Relaxed crystal structures

Zn2GeSe4 (P-42m), relaxed in r2SCAN+rVV10:
{"group": "P-42m", "cell": {"a": 5.615, "c": 5.236}, "sites": [["Ge", "1a", 0, 0, 0], ["Zn", "2f", 0.5, 0, 0.5], ["Se", "4n", 0.26, 0.26, 0.2263]]}
